Relaxed structures: C2/m TaSb2(001) on Pna21 MgGeN2(010)

3 cells of TaSb2(001) on 2 of MgGeN2(010), with [130] along [101]; the film is strained by +0.8% and −0.3% in the plane and −0.1% along its normal. The learned potential PET-MAD placed the film on the substrate, for up to three pairs of terminations. DFT then relaxed up to 6 Å on each side of the interface, with the rest of the substrate held and the rest of the film rigid, and the same atoms of each slab alone.

The interface (24 Ge, 24 Mg, 48 N, 24 Sb and 12 Ta atoms), relaxed in r2SCAN+rVV10:
132
Lattice="5.1618 5.4905 0 -5.1618 5.4905 0 0 0 46.08" pbc="T T F"
N -2.08 2.248 6.564
N -2.08 7.739 6.564
Mg -0.079 2.253 6.724
Mg -0.079 7.743 6.724
N -4.454 5.85 6.84
N 0.708 5.85 6.84
Ge -2.702 6.175 7.001
Ge 2.46 6.175 7.001
N -1.877 5.142 8.244
N 3.285 5.142 8.244
Mg -2.591 3.246 8.293
Mg 2.57 3.246 8.293
Ge -0.021 5.087 8.35
Ge -0.021 10.577 8.35
N 0.475 3.3 8.458
N 0.475 8.79 8.458
N 0.487 0.559 9.876
N 0.487 6.05 9.876
Ge -0.047 2.349 9.988
Mg -2.575 5.964 10.046
Mg 2.586 5.964 10.046
Ge -0.047 7.84 9.988
N -1.902 2.425 10.107
N -1.902 7.916 10.107
N 0.681 3.075 11.524
N 0.681 8.566 11.524
Ge -2.621 3.15 11.647
Ge 2.541 3.15 11.647
Mg 0 5.024 11.63
Mg 0 10.514 11.63
N -2.093 4.941 11.763
N 3.069 4.941 11.763
N -2.093 7.686 13.169
N 3.069 7.686 13.169
Mg 0 2.278 13.302
Ge -2.621 5.896 13.284
Ge 2.541 5.896 13.284
Mg 0 7.769 13.302
N -4.48 5.82 13.407
N 0.681 5.82 13.407
N -1.9 5.161 14.821
N 3.262 5.161 14.821
Mg -2.581 3.212 14.926
Mg 2.58 3.212 14.926
Ge -0.04 5.086 14.944
Ge -0.04 10.576 14.944
N 0.488 3.295 15.059
N 0.488 8.786 15.059
N 0.488 0.55 16.465
N 0.488 6.04 16.465
Ge -0.04 2.34 16.581
Mg -2.581 5.957 16.598
Mg 2.58 5.957 16.598
Ge -0.04 7.831 16.581
N -1.9 2.415 16.703
N -1.9 7.906 16.703
N 0.681 3.075 18.118
N 0.681 8.566 18.118
Ge -2.621 3.15 18.24
Ge 2.541 3.15 18.24
Mg 0 5.024 18.223
Mg 0 10.514 18.223
N -2.093 4.941 18.356
N 3.069 4.941 18.356
N -2.093 7.686 19.762
N 3.069 7.686 19.762
Mg 0 2.278 19.895
Ge -2.621 5.896 19.877
Ge 2.541 5.896 19.877
Mg 0 7.769 19.895
N -4.48 5.814 20.001
N 0.687 5.832 20.003
N -1.881 5.16 21.406
N 3.251 5.176 21.447
Mg -2.606 3.214 21.511
Mg 2.582 3.21 21.532
Ge -0.02 5.102 21.54
Ge -0.052 10.557 21.524
N 0.49 3.316 21.601
N 0.461 8.771 21.642
N 0.49 0.565 23.013
Ge -0.073 2.348 23.089
N 0.527 6.045 23.097
Mg -2.558 5.895 23.183
Ge -0.014 7.858 23.216
N -1.916 2.47 23.283
Mg 2.629 5.988 23.308
N -1.882 7.865 23.293
N 0.718 3.026 24.571
N 0.684 8.76 24.649
Mg 0.122 4.952 24.794
Mg 0.091 10.668 24.797
Ge 2.468 2.783 24.892
Ge -2.622 3.083 24.954
N -2.043 5.011 25.04
N 3.214 5.438 25.442
Ta 3.376 6.844 26.828
Ta -1.81 5.4 26.929
Ta 3.513 3.761 26.978
Sb 0.392 7.155 27.419
Sb 0.385 3.603 27.54
Sb -4.61 5.443 27.672
Sb -2.449 3.564 29.081
Sb -2.452 7.289 29.114
Sb 2.638 5.42 29.164
Ta -0.279 9.061 29.649
Ta -0.294 1.754 29.666
Ta -0.313 5.433 29.7
Sb 0.624 3.578 31.654
Sb -4.537 5.408 31.654
Sb 0.624 7.238 31.654
Sb 3.37 3.62 32.144
Sb -1.792 5.45 32.144
Sb 3.37 7.28 32.144
Ta -0.887 3.611 34.128
Ta 4.275 5.441 34.128
Ta -0.887 7.271 34.128
Sb 1.341 1.745 34.691
Sb 1.341 5.405 34.691
Sb 1.341 9.066 34.691
Sb -1.582 1.769 36.325
Sb -1.582 5.429 36.325
Sb -1.582 9.09 36.325
Ta 0.639 3.588 36.836
Ta -4.523 5.418 36.836
Ta 0.639 7.248 36.836
Sb 1.62 1.763 38.857
Sb 1.62 5.423 38.857
Sb 1.62 9.083 38.857
Sb -0.556 3.589 39.505
Sb 4.605 5.419 39.505
Sb -0.556 7.25 39.505

The strained slab of C2/m TaSb2(001) alone (24 Sb and 12 Ta atoms), relaxed in r2SCAN+rVV10:
36
Lattice="5.1618 5.4905 0 -5.1618 5.4905 0 0 0 25.6" pbc="T T F"
Sb 0.506 3.598 6.636
Sb -4.656 5.428 6.636
Sb 0.506 7.258 6.636
Ta -1.626 1.769 6.71
Ta -1.626 5.429 6.71
Ta -1.626 9.089 6.71
Sb -2.553 3.6 8.593
Sb 2.609 5.43 8.592
Sb -2.553 7.26 8.592
Ta -0.326 1.767 9.037
Ta -0.326 5.428 9.037
Ta -0.326 9.088 9.037
Sb 0.592 3.584 11.073
Sb -4.569 5.414 11.073
Sb 0.592 7.245 11.073
Sb 3.337 3.627 11.562
Sb -1.824 5.457 11.562
Sb 3.337 7.287 11.562
Ta -0.919 3.618 13.547
Ta 4.243 5.448 13.547
Ta -0.919 7.278 13.547
Sb 1.309 1.752 14.11
Sb 1.309 5.412 14.11
Sb 1.309 9.072 14.11
Sb -1.615 1.776 15.743
Sb -1.615 5.436 15.743
Sb -1.615 9.096 15.743
Ta 0.607 3.594 16.255
Ta -4.555 5.425 16.255
Ta 0.607 7.255 16.255
Sb 1.588 1.769 18.276
Sb 1.587 5.43 18.276
Sb 1.588 9.09 18.276
Sb -0.589 3.596 18.923
Sb 4.573 5.426 18.923
Sb -0.589 7.256 18.923

The interface (24 Ge, 24 Mg, 48 N, 24 Sb and 12 Ta atoms), relaxed in r2SCAN+rVV10:
132
Lattice="5.1618 5.4905 0 -5.1618 5.4905 0 0 0 46.08" pbc="T T F"
N 0.663 3.072 6.712
N 0.663 8.562 6.712
Mg -0.061 4.936 6.863
Mg -0.061 10.427 6.863
N -2.069 4.948 6.997
N 3.093 4.948 6.997
Ge -2.834 3.316 7.13
Ge 2.328 3.316 7.13
N -2.077 7.685 8.367
N 3.085 7.685 8.367
Mg -0.015 2.266 8.461
Ge -2.629 5.909 8.481
Ge 2.533 5.909 8.481
Mg -0.015 7.757 8.461
N -4.481 5.818 8.601
N 0.681 5.818 8.601
N -1.9 5.176 10.021
N 3.261 5.176 10.021
Ge -0.043 5.089 10.146
Ge -0.043 10.579 10.146
Mg -2.58 3.223 10.162
Mg 2.582 3.223 10.162
N 0.479 3.295 10.257
N 0.479 8.786 10.257
N 0.488 0.55 11.666
N 0.488 6.04 11.666
Ge -0.04 2.34 11.781
Mg -2.581 5.957 11.799
Mg 2.58 5.957 11.799
Ge -0.04 7.831 11.781
N -1.9 2.415 11.904
N -1.9 7.906 11.904
N 0.681 3.075 13.318
N 0.681 8.566 13.318
Ge -2.621 3.15 13.441
Ge 2.541 3.15 13.441
Mg 0 5.024 13.424
Mg 0 10.514 13.424
N -2.093 4.941 13.557
N 3.069 4.941 13.557
N -2.093 7.686 14.962
N 3.069 7.686 14.962
Mg 0 2.278 15.095
Ge -2.621 5.896 15.078
Ge 2.541 5.896 15.078
Mg 0 7.769 15.095
N -4.48 5.82 15.201
N 0.681 5.82 15.201
N -1.9 5.161 16.615
N 3.262 5.161 16.615
Mg -2.581 3.212 16.72
Mg 2.58 3.212 16.72
Ge -0.04 5.086 16.738
Ge -0.04 10.576 16.738
N 0.488 3.295 16.853
N 0.488 8.786 16.853
N 0.488 0.55 18.259
N 0.488 6.04 18.259
Ge -0.04 2.34 18.375
Mg -2.581 5.957 18.392
Mg 2.58 5.957 18.392
Ge -0.04 7.831 18.375
N -1.9 2.415 18.497
N -1.9 7.906 18.497
N 0.681 3.075 19.911
N 0.681 8.566 19.911
Ge -2.621 3.15 20.034
Ge 2.541 3.15 20.034
Mg 0 5.024 20.017
Mg 0 10.514 20.017
N -2.123 4.952 20.111
N 3.105 4.929 20.166
N -2.054 2.196 21.543
Ge -2.64 5.916 21.634
N -2.171 7.706 21.566
Mg -0.096 7.724 21.62
N 0.776 5.854 21.732
Ge 2.626 5.895 21.687
Mg 0.035 2.261 21.778
N -4.476 5.756 21.934
N -1.772 5.094 22.98
Mg -2.764 3.289 23.134
Ge 0.063 5.058 23.197
N 3.295 5.254 23.343
N 0.228 8.617 23.382
Mg 2.583 3.14 23.485
N 0.49 3.316 23.499
Ge -0.014 10.457 23.5
N 0.557 5.965 24.82
Mg 2.66 6.517 24.839
Mg -2.155 5.286 24.885
N -2.222 3.134 25.119
Ge -0.17 7.726 25.054
N -4.36 5.3 25.239
N -2.156 7.346 25.17
Ge -0.248 3.069 25.291
Ta -3.682 7.008 26.402
Ta 1.258 9.265 26.597
Ta 0.98 5.16 26.786
Sb 3.36 3.619 27.451
Sb 3.302 6.944 27.518
Sb -1.68 5.231 27.66
Sb 0.446 7.107 28.906
Sb 0.459 3.379 28.983
Sb -4.707 5.293 28.961
Ta -2.561 3.398 29.537
Ta -2.531 7.125 29.532
Ta 2.596 5.26 29.637
Sb -1.65 5.267 31.544
Sb 3.512 7.097 31.544
Sb -1.65 8.927 31.544
Sb 1.096 1.564 32.033
Sb 1.096 5.225 32.033
Sb 1.096 8.885 32.033
Ta 2.001 3.403 34.018
Ta -3.161 5.233 34.018
Ta 2.001 7.064 34.018
Sb -0.933 3.439 34.581
Sb 4.229 5.269 34.581
Sb -0.933 7.1 34.581
Sb 1.305 1.585 36.214
Sb 1.305 5.245 36.214
Sb 1.305 8.906 36.214
Ta -1.635 5.257 36.725
Ta 3.527 7.087 36.725
Ta -1.635 8.917 36.725
Sb -0.655 3.422 38.746
Sb 4.507 5.252 38.746
Sb -0.654 7.082 38.746
Sb 2.331 3.425 39.394
Sb -2.83 5.255 39.394
Sb 2.331 7.085 39.394
